Relaxed structures from a DFT study of Cd on Ga's site in free-standing monolayer GaS

They can include metastable forms and reference structures, such as a clean host or a free molecule. Learned potentials proposed many of the starting structures, and made any amorphous part.

A slab (CdGa71S72, charge +2, net moment 1 μB), relaxed in r2SCAN+rVV10:
144
Lattice="21.4627 0 0 -10.7314 18.5873 0 0 0 21" pbc="T T F"
S 7.15 2.066 8.126
S 10.731 2.061 8.121
S 14.313 2.066 8.127
S 5.366 5.16 8.124
S 8.938 5.162 8.148
S 16.099 5.16 8.126
S 0 8.244 8.141
S -3.58 8.26 8.099
S 3.582 8.259 8.102
S 7.152 8.263 8.113
S 10.731 8.268 8.147
S 14.313 8.264 8.119
S -5.368 11.358 8.1
S 5.371 11.357 8.102
S 8.947 11.362 8.124
S 12.517 11.362 8.126
S -3.592 14.466 8.137
S 0 14.467 8.149
S 3.593 14.467 8.141
S -1.788 17.558 8.098
S 1.789 17.559 8.098
S 3.584 2.069 8.164
S 17.88 2.069 8.164
S 0 2.179 8.189
S -1.794 5.156 8.157
S 1.795 5.155 8.159
S 12.525 5.161 8.152
S -1.796 11.356 8.15
S 1.796 11.356 8.156
S -7.163 14.456 8.159
S 7.165 14.456 8.159
S 10.732 14.45 8.164
S -8.845 17.499 8.191
S 8.845 17.498 8.189
S -5.369 17.564 8.158
S 5.37 17.564 8.159
Ga 0 0 8.407
Ga 7.182 0.004 9.204
Ga 14.282 0.003 9.205
Ga 5.393 3.115 9.225
Ga 8.945 3.085 9.193
Ga 12.518 3.083 9.194
Ga 16.071 3.114 9.225
Ga 0 6.188 9.231
Ga 3.596 6.215 9.204
Ga 7.143 6.208 9.194
Ga 10.73 6.198 9.186
Ga 14.322 6.207 9.194
Ga 17.87 6.217 9.205
Ga -5.358 9.299 9.187
Ga -1.801 9.275 9.192
Ga 1.8 9.272 9.192
Ga 5.364 9.296 9.187
Ga 8.928 9.299 9.194
Ga 12.533 9.3 9.194
Ga -3.601 12.395 9.193
Ga -0.002 12.395 9.184
Ga 3.603 12.394 9.192
Ga 7.148 12.367 9.205
Ga 10.731 12.36 9.225
Ga 14.318 12.367 9.205
Ga -5.369 15.493 9.232
Ga -1.801 15.51 9.193
Ga 1.8 15.51 9.193
Ga 5.373 15.494 9.232
Ga 0 18.577 9.187
Ga 3.661 0.055 9.298
Ga 17.804 0.055 9.298
Ga 1.878 3.141 9.298
Ga 19.586 3.143 9.297
Ga 8.949 15.391 9.298
Ga 12.514 15.391 9.298
Ga 7.2 0 11.64
Ga 14.263 0 11.641
Ga 8.944 3.086 11.635
Ga 12.518 3.083 11.635
Ga -3.6 6.234 11.641
Ga 3.603 6.231 11.64
Ga 7.144 6.206 11.635
Ga 10.73 6.198 11.634
Ga 14.321 6.205 11.635
Ga -5.358 9.298 11.625
Ga -1.802 9.28 11.634
Ga 1.802 9.278 11.634
Ga 5.363 9.296 11.625
Ga 8.929 9.298 11.635
Ga 12.532 9.299 11.635
Ga -7.133 12.352 11.64
Ga -3.596 12.39 11.634
Ga -0.003 12.394 11.632
Ga 3.598 12.389 11.635
Ga 7.137 12.352 11.641
Ga -1.796 15.507 11.634
Ga 1.793 15.508 11.634
Ga 0 18.576 11.625
Ga 3.648 0.002 11.732
Ga 17.816 0.002 11.731
Ga 5.38 3.107 11.669
Ga 16.084 3.106 11.669
Ga -1.825 3.158 11.731
Ga 1.826 3.156 11.732
Ga 0 6.204 11.668
Ga 10.731 12.375 11.669
Ga 8.91 15.428 11.732
Ga 12.553 15.427 11.732
Ga -5.356 15.484 11.668
Ga 5.358 15.485 11.668
Cd 0.001 0 12.733
S 7.168 2.064 12.721
S 10.731 2.057 12.698
S 14.295 2.064 12.721
S -1.827 5.238 12.742
S 1.828 5.238 12.739
S 5.373 5.176 12.724
S 8.941 5.163 12.676
S 12.521 5.163 12.673
S 16.092 5.176 12.722
S -3.589 8.28 12.726
S 0 8.279 12.704
S 3.591 8.28 12.722
S 7.149 8.264 12.706
S 10.731 8.263 12.678
S 14.315 8.265 12.7
S -5.354 11.339 12.725
S 5.356 11.338 12.723
S 8.936 11.346 12.725
S 12.528 11.347 12.722
S -1.792 11.358 12.671
S 1.791 11.358 12.665
S -7.108 14.385 12.74
S -3.561 14.448 12.709
S 3.561 14.449 12.706
S 7.109 14.385 12.741
S 0 14.461 12.673
S -5.279 17.551 12.741
S -1.765 17.555 12.727
S 1.766 17.555 12.727
S 5.281 17.551 12.741
S 3.599 2.077 12.776
S 17.865 2.077 12.776
S 10.731 14.432 12.777
S 0 2.397 12.901
S -8.654 17.388 12.902
S 8.657 17.389 12.9

A slab (CdGa71S72, charge +1), relaxed in r2SCAN+rVV10:
144
Lattice="21.4627 0 0 -10.7314 18.5873 0 0 0 21" pbc="T T F"
S 7.156 2.07 8.129
S 10.732 2.068 8.114
S 14.307 2.07 8.13
S 5.371 5.163 8.131
S 8.945 5.165 8.114
S 12.518 5.165 8.114
S 16.093 5.163 8.131
S -3.577 8.264 8.112
S 0.001 8.251 8.133
S 3.578 8.264 8.113
S 7.156 8.26 8.115
S 10.732 8.259 8.114
S 14.307 8.26 8.114
S -5.363 11.357 8.111
S -1.788 11.358 8.118
S 1.79 11.359 8.118
S 5.363 11.357 8.112
S 8.946 11.355 8.129
S 12.517 11.355 8.129
S -3.585 14.462 8.131
S 0.001 14.457 8.117
S 3.586 14.461 8.132
S -1.785 17.553 8.111
S 1.786 17.553 8.111
S 3.586 2.07 8.166
S 17.877 2.071 8.165
S 0 2.177 8.208
S -1.794 5.161 8.163
S 1.794 5.161 8.164
S 10.732 14.447 8.166
S -7.159 14.454 8.161
S 7.16 14.453 8.162
S -8.847 17.5 8.203
S 8.847 17.5 8.205
S -5.365 17.561 8.162
S 5.365 17.561 8.161
Ga 0 0 8.434
Ga 7.187 0.008 9.206
Ga 10.732 0.003 9.188
Ga 14.277 0.007 9.207
Ga 5.402 3.118 9.227
Ga 8.953 3.106 9.196
Ga 12.51 3.106 9.196
Ga 16.062 3.118 9.226
Ga 0 6.207 9.235
Ga 3.6 6.22 9.209
Ga 7.167 6.201 9.197
Ga 10.732 6.196 9.191
Ga 14.296 6.201 9.196
Ga 17.864 6.22 9.208
Ga -1.791 9.297 9.197
Ga 1.792 9.297 9.198
Ga 5.369 9.292 9.19
Ga 8.945 9.281 9.196
Ga 12.518 9.281 9.196
Ga 16.095 9.292 9.189
Ga -3.576 12.387 9.196
Ga 0 12.392 9.193
Ga 3.577 12.387 9.197
Ga 7.145 12.36 9.207
Ga 10.732 12.351 9.226
Ga 14.318 12.36 9.206
Ga -5.356 15.484 9.232
Ga -1.784 15.491 9.195
Ga 1.785 15.491 9.196
Ga 5.356 15.484 9.233
Ga 3.668 0.056 9.299
Ga 17.793 0.057 9.298
Ga 1.885 3.149 9.3
Ga 19.578 3.15 9.3
Ga 8.946 15.381 9.299
Ga 12.518 15.382 9.298
Ga 7.205 0.005 11.641
Ga 10.732 0.002 11.627
Ga 14.259 0.004 11.642
Ga 8.953 3.107 11.635
Ga 12.51 3.107 11.635
Ga 3.606 6.237 11.644
Ga 7.167 6.199 11.636
Ga 10.732 6.196 11.63
Ga 14.295 6.2 11.635
Ga 17.857 6.237 11.643
Ga -1.793 9.302 11.636
Ga 1.793 9.302 11.637
Ga 5.368 9.292 11.629
Ga 8.946 9.28 11.635
Ga 12.517 9.28 11.634
Ga 16.095 9.292 11.627
Ga 7.133 12.345 11.642
Ga 14.33 12.345 11.641
Ga -3.571 12.383 11.634
Ga 0 12.391 11.63
Ga 3.571 12.383 11.636
Ga -1.779 15.488 11.634
Ga 1.779 15.488 11.635
Ga 3.656 0.004 11.73
Ga 17.805 0.004 11.73
Ga 5.389 3.11 11.669
Ga 16.075 3.11 11.669
Ga 1.832 3.164 11.731
Ga 19.63 3.166 11.731
Ga 0 6.223 11.671
Ga 10.731 12.365 11.668
Ga 8.906 15.418 11.729
Ga 12.557 15.419 11.73
Ga -5.342 15.475 11.668
Ga 5.342 15.475 11.669
Cd 0.004 -0.001 12.682
S 7.175 2.068 12.721
S 10.731 2.065 12.707
S 14.288 2.068 12.72
S -1.827 5.242 12.742
S 1.827 5.243 12.741
S 5.379 5.178 12.721
S 8.949 5.166 12.711
S 12.514 5.166 12.712
S 16.084 5.179 12.72
S -3.586 8.285 12.718
S 0 8.287 12.72
S 3.587 8.285 12.719
S 7.155 8.261 12.708
S 10.732 8.254 12.711
S 14.308 8.261 12.707
S -5.349 11.338 12.716
S 5.35 11.339 12.718
S 8.936 11.34 12.721
S 12.527 11.34 12.72
S -1.785 11.361 12.709
S 1.784 11.362 12.71
S -7.104 14.383 12.739
S -3.555 14.444 12.718
S 3.555 14.444 12.719
S 7.105 14.384 12.74
S 0 14.452 12.709
S -5.276 17.548 12.738
S 5.278 17.548 12.741
S -1.762 17.55 12.716
S 1.763 17.55 12.717
S 3.601 2.078 12.775
S 17.861 2.079 12.775
S 10.732 14.429 12.773
S 0 2.393 12.884
S -8.656 17.388 12.889
S 8.66 17.391 12.882

A slab (CdGa71S72, net moment 1 μB), relaxed in r2SCAN+rVV10:
144
Lattice="21.4627 0 0 -10.7314 18.5873 0 0 0 21" pbc="T T F"
S 0 2.114 8.212
S 3.575 2.062 8.2
S 7.153 2.066 8.17
S 10.731 2.067 8.162
S 14.309 2.067 8.167
S 17.888 2.063 8.197
S -1.791 5.168 8.175
S 1.791 5.167 8.176
S 5.367 5.161 8.167
S 8.944 5.163 8.162
S 12.519 5.164 8.161
S 16.096 5.162 8.166
S -3.578 8.265 8.155
S 0 8.259 8.167
S 3.578 8.264 8.154
S 7.157 8.26 8.161
S 10.732 8.26 8.162
S 14.307 8.261 8.161
S -5.364 11.358 8.158
S -1.789 11.36 8.16
S 1.788 11.36 8.159
S 5.364 11.358 8.155
S 8.945 11.359 8.168
S 12.519 11.36 8.17
S -7.152 14.454 8.182
S -3.58 14.459 8.172
S 0 14.457 8.161
S 3.579 14.458 8.169
S 7.152 14.453 8.179
S 10.733 14.46 8.202
S -8.901 17.53 8.217
S 8.901 17.53 8.214
S -5.361 17.554 8.182
S -1.786 17.554 8.159
S 1.786 17.554 8.157
S 5.361 17.554 8.177
Ga -0.001 0.001 9.087
Ga 7.167 0.001 9.245
Ga 10.732 0.001 9.234
Ga 14.296 0.001 9.241
Ga 8.945 3.1 9.24
Ga 12.518 3.1 9.239
Ga -3.585 6.207 9.24
Ga 3.585 6.207 9.24
Ga 7.157 6.196 9.238
Ga 10.732 6.196 9.238
Ga 14.305 6.197 9.238
Ga -5.366 9.294 9.233
Ga -1.791 9.295 9.235
Ga 1.791 9.295 9.234
Ga 5.367 9.294 9.231
Ga 8.944 9.291 9.239
Ga 12.519 9.291 9.239
Ga -7.149 12.38 9.244
Ga -3.577 12.389 9.238
Ga 0 12.392 9.234
Ga 3.578 12.389 9.236
Ga 7.149 12.379 9.242
Ga -1.786 15.491 9.239
Ga 1.786 15.491 9.237
Ga 3.619 0.011 9.3
Ga 17.843 0.011 9.294
Ga 1.819 3.129 9.292
Ga 5.375 3.103 9.256
Ga 16.088 3.104 9.252
Ga 19.644 3.129 9.293
Ga 0 6.2 9.253
Ga 10.732 12.38 9.257
Ga 8.932 15.448 9.297
Ga 12.531 15.448 9.301
Ga -5.362 15.488 9.261
Ga 5.362 15.488 9.256
Ga 7.183 0 11.681
Ga 10.732 0.001 11.671
Ga 14.282 -0.001 11.678
Ga -1.792 3.147 11.729
Ga 1.793 3.147 11.728
Ga 5.369 3.1 11.693
Ga 8.945 3.101 11.678
Ga 12.518 3.101 11.676
Ga 16.094 3.1 11.69
Ga -3.59 6.22 11.676
Ga 0 6.211 11.692
Ga 3.591 6.22 11.676
Ga 7.158 6.196 11.675
Ga 10.732 6.196 11.676
Ga 14.305 6.196 11.675
Ga -5.366 9.293 11.67
Ga -1.791 9.299 11.673
Ga 1.792 9.299 11.672
Ga 5.367 9.293 11.668
Ga 8.945 9.29 11.676
Ga 12.518 9.29 11.677
Ga -7.139 12.368 11.681
Ga -3.573 12.386 11.676
Ga 0 12.392 11.671
Ga 3.574 12.386 11.673
Ga 7.14 12.367 11.679
Ga 10.731 12.388 11.694
Ga -8.902 15.461 11.737
Ga -5.352 15.482 11.7
Ga -1.782 15.489 11.677
Ga 1.782 15.489 11.675
Ga 5.353 15.482 11.695
Ga 8.903 15.461 11.733
Ga -7.109 18.566 11.736
Ga 7.11 18.566 11.73
Cd 0.004 -0.001 11.791
S 10.732 2.066 12.748
S 0.001 8.28 12.749
S 7.154 8.261 12.746
S 14.309 8.261 12.747
S -1.784 11.36 12.748
S 1.786 11.36 12.747
S 0.001 14.453 12.749
S 3.585 2.071 12.771
S 7.164 2.066 12.756
S 14.299 2.066 12.753
S 17.878 2.07 12.767
S 0 2.256 12.838
S -1.813 5.224 12.77
S 1.813 5.224 12.769
S 5.371 5.172 12.753
S 8.945 5.165 12.751
S 12.518 5.165 12.751
S 16.092 5.171 12.752
S -3.583 8.277 12.751
S 3.584 8.278 12.75
S 10.731 8.258 12.751
S -5.354 11.344 12.754
S 5.354 11.344 12.752
S 8.938 11.349 12.754
S 12.524 11.349 12.755
S -7.114 14.404 12.777
S -3.559 14.446 12.754
S 3.561 14.446 12.751
S 7.114 14.405 12.772
S 10.731 14.446 12.773
S -8.776 17.459 12.846
S -5.3 17.546 12.776
S 5.302 17.546 12.772
S 8.779 17.46 12.839
S -1.77 17.552 12.755
S 1.772 17.552 12.753

A slab (CdGa71S72, charge -1), relaxed in r2SCAN+rVV10:
144
Lattice="21.4627 0 0 -10.7314 18.5873 0 0 0 21" pbc="T T F"
S 0 2.094 8.074
S 7.147 2.067 8.141
S 10.732 2.066 8.139
S 14.316 2.066 8.141
S 5.363 5.157 8.141
S 8.943 5.163 8.139
S 12.521 5.163 8.139
S 16.1 5.157 8.141
S -3.576 8.261 8.135
S 0 8.26 8.142
S 3.576 8.261 8.135
S 7.155 8.261 8.141
S 10.732 8.262 8.14
S 14.308 8.261 8.141
S -5.366 11.36 8.135
S -1.789 11.358 8.139
S 1.789 11.358 8.139
S 5.366 11.36 8.135
S 8.947 11.365 8.142
S 12.515 11.365 8.142
S -3.578 14.457 8.14
S 0 14.457 8.138
S 3.579 14.457 8.141
S -8.919 17.542 8.075
S 8.92 17.542 8.076
S -1.789 17.554 8.134
S 1.79 17.554 8.134
S 3.559 2.055 8.197
S 17.905 2.055 8.197
S -1.788 5.156 8.169
S 1.789 5.157 8.169
S -7.16 14.461 8.167
S 7.161 14.461 8.168
S 10.732 14.478 8.197
S -5.371 17.558 8.167
S 5.373 17.558 8.167
Ga 0.001 0.003 9.182
Ga 7.153 0.001 9.217
Ga 14.31 0.001 9.217
Ga 5.355 3.092 9.23
Ga 8.937 3.095 9.212
Ga 12.526 3.095 9.212
Ga 16.108 3.092 9.23
Ga -3.577 6.194 9.219
Ga 0 6.195 9.232
Ga 3.578 6.195 9.219
Ga 7.149 6.191 9.213
Ga 10.732 6.196 9.212
Ga 14.315 6.192 9.213
Ga -5.363 9.295 9.209
Ga -1.788 9.291 9.213
Ga 1.789 9.291 9.213
Ga 5.363 9.296 9.209
Ga 8.944 9.301 9.213
Ga 12.52 9.301 9.213
Ga -7.155 12.393 9.218
Ga -3.579 12.393 9.212
Ga 0 12.391 9.211
Ga 3.58 12.393 9.212
Ga 7.156 12.393 9.219
Ga 10.731 12.404 9.231
Ga -5.367 15.49 9.229
Ga -1.791 15.491 9.211
Ga 1.791 15.491 9.211
Ga 5.367 15.491 9.23
Ga 0 18.584 9.207
Ga -1.741 3.076 9.257
Ga 1.741 3.077 9.256
Ga -8.938 15.542 9.255
Ga 8.939 15.541 9.255
Ga -7.196 18.557 9.256
Ga 7.197 18.558 9.256
Ga 7.169 -0.001 11.65
Ga 8.938 3.096 11.649
Ga 12.525 3.096 11.649
Ga 7.15 6.192 11.65
Ga 10.732 6.196 11.648
Ga 14.313 6.192 11.65
Ga -5.363 9.295 11.645
Ga 5.363 9.295 11.645
Ga -3.576 12.39 11.65
Ga 0 12.391 11.647
Ga 3.577 12.39 11.65
Ga -1.787 15.489 11.649
Ga 1.788 15.489 11.649
Ga 0 18.584 11.643
Cd 0 0.002 11.704
Ga 14.295 -0.001 11.65
Ga -1.728 3.095 11.709
Ga 1.728 3.095 11.707
Ga 5.353 3.09 11.663
Ga 16.111 3.09 11.663
Ga -3.583 6.208 11.651
Ga 0 6.204 11.669
Ga 3.584 6.208 11.651
Ga -1.789 9.295 11.651
Ga 1.789 9.295 11.651
Ga 8.944 9.299 11.65
Ga 12.519 9.299 11.65
Ga -7.146 12.381 11.651
Ga 7.147 12.38 11.651
Ga 10.731 12.408 11.664
Ga -8.915 15.543 11.707
Ga -5.358 15.485 11.666
Ga 5.359 15.486 11.667
Ga 8.915 15.543 11.707
Ga -7.185 18.536 11.707
Ga 7.186 18.537 11.707
S 3.571 2.062 12.721
S 7.159 2.065 12.729
S 10.732 2.064 12.717
S 14.304 2.065 12.729
S 17.892 2.062 12.722
S -1.81 5.206 12.73
S 1.81 5.206 12.729
S 5.369 5.167 12.73
S 8.945 5.164 12.721
S 12.519 5.164 12.721
S 16.094 5.167 12.73
S -3.582 8.274 12.726
S 0 8.279 12.731
S 3.583 8.274 12.726
S 7.154 8.261 12.717
S 10.732 8.259 12.722
S 14.309 8.261 12.718
S -5.357 11.349 12.725
S 5.358 11.348 12.726
S -1.786 11.36 12.722
S 1.787 11.36 12.722
S 8.941 11.355 12.73
S 12.522 11.355 12.729
S -7.127 14.418 12.728
S -3.562 14.448 12.729
S 3.562 14.448 12.729
S 7.128 14.418 12.729
S 0 14.454 12.721
S 10.732 14.465 12.722
S -5.317 17.551 12.728
S -1.775 17.552 12.724
S 1.776 17.553 12.724
S 5.318 17.551 12.729
S 0 2.241 12.926
S -8.791 17.468 12.923
S 8.791 17.468 12.922

A slab (CdGa71S72, charge -2, net moment 1 μB), relaxed in r2SCAN+rVV10:
144
Lattice="21.4627 0 0 -10.7314 18.5873 0 0 0 21" pbc="T T F"
S 0.001 2.087 8.074
S 7.147 2.061 8.124
S 10.733 2.06 8.128
S 14.318 2.062 8.125
S 5.363 5.151 8.123
S 8.944 5.158 8.117
S 12.52 5.159 8.115
S 16.101 5.152 8.124
S -3.576 8.254 8.113
S 0 8.258 8.126
S 3.577 8.254 8.112
S 7.156 8.257 8.125
S 10.732 8.255 8.115
S 14.31 8.257 8.126
S -5.367 11.356 8.113
S -1.787 11.355 8.117
S 1.789 11.355 8.118
S 5.37 11.358 8.112
S 8.949 11.361 8.123
S 12.517 11.36 8.124
S -3.575 14.451 8.127
S 0.001 14.452 8.12
S 3.579 14.453 8.126
S -8.919 17.537 8.075
S 8.922 17.538 8.075
S -1.79 17.551 8.115
S 1.794 17.551 8.115
S 3.559 2.049 8.198
S 17.906 2.051 8.198
S -1.788 5.151 8.159
S 1.788 5.151 8.158
S -7.16 14.456 8.159
S 7.162 14.458 8.159
S 10.734 14.474 8.197
S -5.371 17.552 8.16
S 5.375 17.555 8.16
Ga 5.366 3.092 9.221
Ga 8.933 3.095 9.197
Ga 12.532 3.097 9.197
Ga 16.098 3.094 9.222
Ga -0.002 6.194 9.22
Ga 3.579 6.191 9.201
Ga 7.151 6.181 9.195
Ga 10.733 6.192 9.189
Ga 14.31 6.181 9.197
Ga 17.885 6.193 9.202
Ga -5.354 9.295 9.193
Ga -1.799 9.29 9.198
Ga 1.797 9.289 9.196
Ga 5.355 9.295 9.19
Ga 8.952 9.297 9.195
Ga 12.513 9.294 9.197
Ga -3.581 12.376 9.199
Ga 0 12.386 9.19
Ga 3.581 12.379 9.197
Ga 7.156 12.386 9.202
Ga 10.733 12.387 9.221
Ga 14.31 12.385 9.202
Ga -5.364 15.481 9.222
Ga -1.784 15.492 9.198
Ga 1.784 15.491 9.199
Ga 5.366 15.484 9.221
Ga -10.73 18.584 9.186
Ga -3.575 18.583 9.203
Ga 0 18.57 9.194
Ga 3.577 18.584 9.203
Ga -1.738 3.077 9.254
Ga 1.74 3.076 9.253
Ga -8.932 15.536 9.254
Ga 8.936 15.537 9.253
Ga -7.193 18.548 9.254
Ga 7.194 18.551 9.255
Ga 8.934 3.096 11.629
Ga 12.53 3.099 11.63
Ga -3.584 6.208 11.637
Ga 3.585 6.206 11.636
Ga 7.153 6.182 11.628
Ga 10.733 6.192 11.628
Ga 14.308 6.181 11.629
Ga -5.355 9.295 11.625
Ga -1.799 9.294 11.63
Ga 1.798 9.293 11.63
Ga 5.357 9.293 11.623
Ga 8.953 9.295 11.629
Ga 12.512 9.292 11.628
Ga -7.143 12.373 11.637
Ga -3.578 12.375 11.631
Ga 0 12.386 11.63
Ga 3.577 12.377 11.63
Ga 7.147 12.373 11.636
Ga -1.781 15.49 11.632
Ga 1.781 15.489 11.632
Ga -3.559 18.581 11.638
Ga 0 18.571 11.627
Ga 3.562 18.582 11.639
Ga -1.727 3.097 11.704
Ga 1.728 3.096 11.704
Ga 5.363 3.091 11.651
Ga 16.102 3.093 11.652
Ga -0.001 6.204 11.653
Ga 10.734 12.391 11.651
Ga -8.909 15.536 11.704
Ga -5.355 15.476 11.654
Ga 5.357 15.479 11.655
Ga 8.913 15.537 11.703
Ga -7.181 18.528 11.704
Ga 7.184 18.531 11.705
Cd -10.729 18.583 11.711
S 3.576 2.059 12.711
S 7.163 2.061 12.717
S 10.733 2.061 12.695
S 14.302 2.062 12.718
S 17.89 2.061 12.713
S -1.81 5.208 12.719
S 1.812 5.209 12.718
S 5.37 5.165 12.716
S 8.948 5.161 12.704
S 12.516 5.162 12.708
S 16.095 5.167 12.717
S -3.582 8.269 12.714
S 0.001 8.28 12.714
S 3.585 8.269 12.712
S 7.156 8.257 12.693
S 10.732 8.252 12.706
S 14.31 8.257 12.695
S -5.357 11.342 12.715
S 5.36 11.343 12.712
S 8.941 11.347 12.717
S 12.526 11.347 12.716
S -1.783 11.357 12.708
S 1.786 11.356 12.705
S -7.122 14.407 12.72
S -3.556 14.44 12.715
S 0.001 14.447 12.706
S 3.561 14.441 12.716
S 7.126 14.409 12.718
S 10.734 14.455 12.713
S -5.31 17.544 12.719
S -1.774 17.549 12.715
S 1.777 17.549 12.715
S 5.314 17.545 12.72
S 0.001 2.24 12.925
S -8.786 17.46 12.926
S 8.79 17.461 12.926

A slab (CdGa71S72, charge -2, net moment 1 μB), relaxed in r2SCAN+rVV10:
144
Lattice="21.4627 0 0 -10.7314 18.5873 0 0 0 21" pbc="T T F"
S 0.004 2.094 8.079
S 7.151 2.068 8.127
S 10.735 2.067 8.115
S 14.318 2.068 8.129
S 5.366 5.158 8.124
S 8.945 5.167 8.113
S 12.526 5.166 8.113
S 16.104 5.157 8.126
S -3.571 8.262 8.119
S 0.003 8.257 8.122
S 3.578 8.262 8.119
S 7.159 8.26 8.118
S 10.735 8.264 8.123
S 14.312 8.259 8.12
S -5.363 11.362 8.117
S -1.788 11.362 8.117
S 1.794 11.362 8.116
S 5.369 11.362 8.116
S 8.952 11.368 8.123
S 12.516 11.368 8.125
S -3.575 14.46 8.123
S 0.003 14.458 8.114
S 3.581 14.459 8.122
S -8.918 17.544 8.075
S 8.923 17.544 8.076
S -1.786 17.557 8.11
S 1.792 17.557 8.111
S 3.562 2.056 8.193
S 17.908 2.054 8.194
S -1.785 5.156 8.16
S 1.792 5.156 8.161
S -7.157 14.464 8.161
S 7.162 14.464 8.162
S 10.734 14.482 8.194
S -5.371 17.563 8.153
S 5.377 17.563 8.154
Ga 0.003 0.001 9.187
Ga 5.363 3.098 9.22
Ga 8.951 3.107 9.195
Ga 12.52 3.107 9.195
Ga 16.108 3.098 9.221
Ga -3.577 6.197 9.206
Ga 0.003 6.198 9.219
Ga 3.586 6.197 9.206
Ga 7.154 6.192 9.192
Ga 10.736 6.187 9.192
Ga 14.316 6.191 9.192
Ga -5.366 9.3 9.194
Ga -1.778 9.301 9.198
Ga 1.785 9.3 9.198
Ga 5.374 9.299 9.193
Ga 8.942 9.305 9.196
Ga 12.529 9.305 9.197
Ga -3.576 12.395 9.193
Ga 0.004 12.386 9.193
Ga 3.582 12.394 9.192
Ga 7.16 12.384 9.205
Ga 10.734 12.402 9.218
Ga 14.309 12.385 9.206
Ga -5.356 15.498 9.219
Ga -1.786 15.499 9.194
Ga 1.794 15.499 9.195
Ga 5.361 15.498 9.219
Ga -7.189 18.558 9.25
Ga -3.571 18.585 9.202
Ga 0.003 18.584 9.185
Ga 3.578 18.584 9.203
Ga -1.743 3.081 9.255
Ga 1.75 3.082 9.255
Ga -8.933 15.542 9.253
Ga 8.939 15.541 9.254
Ga 7.196 18.557 9.252
Ga 8.951 3.107 11.625
Ga 12.518 3.107 11.626
Ga -3.583 6.21 11.637
Ga 3.591 6.211 11.635
Ga 7.156 6.192 11.632
Ga 10.736 6.186 11.624
Ga 14.314 6.191 11.632
Ga -5.367 9.3 11.625
Ga -1.778 9.305 11.631
Ga 1.785 9.305 11.63
Ga 5.374 9.299 11.623
Ga 8.942 9.303 11.629
Ga 12.528 9.302 11.629
Ga -7.144 12.371 11.635
Ga -3.573 12.392 11.633
Ga 0.004 12.385 11.625
Ga 3.579 12.391 11.632
Ga 7.151 12.37 11.634
Ga -1.783 15.498 11.627
Ga 1.79 15.497 11.626
Ga -3.556 18.582 11.633
Ga 0.003 18.584 11.624
Ga 3.561 18.581 11.634
Cd 0.002 -0.001 11.71
Ga -1.731 3.101 11.705
Ga 1.737 3.101 11.703
Ga 5.359 3.096 11.65
Ga 16.11 3.095 11.651
Ga 0.004 6.209 11.658
Ga 10.734 12.404 11.654
Ga -8.91 15.542 11.703
Ga -5.347 15.492 11.652
Ga 5.352 15.492 11.652
Ga 8.915 15.54 11.705
Ga -7.178 18.536 11.703
Ga 7.184 18.535 11.706
S 3.578 2.063 12.716
S 7.167 2.067 12.709
S 10.734 2.064 12.699
S 14.302 2.066 12.709
S 17.891 2.062 12.718
S -1.807 5.212 12.72
S 1.815 5.212 12.719
S 5.375 5.171 12.716
S 8.947 5.167 12.706
S 12.523 5.167 12.707
S 16.096 5.17 12.717
S -3.579 8.278 12.709
S 0.003 8.281 12.719
S 3.585 8.278 12.708
S 7.158 8.259 12.701
S 10.734 8.258 12.698
S 14.312 8.258 12.702
S 5.357 11.349 12.71
S -5.352 11.35 12.711
S -1.785 11.366 12.707
S 1.791 11.365 12.707
S 8.944 11.354 12.718
S 12.524 11.354 12.718
S -7.119 14.415 12.715
S -3.555 14.449 12.713
S 3.56 14.447 12.714
S 7.124 14.414 12.714
S 0.002 14.455 12.703
S 10.734 14.461 12.716
S -5.31 17.554 12.721
S -1.768 17.555 12.71
S 1.773 17.555 12.71
S 5.315 17.553 12.722
S 0.004 2.246 12.922
S -8.784 17.467 12.923
S 8.789 17.466 12.925
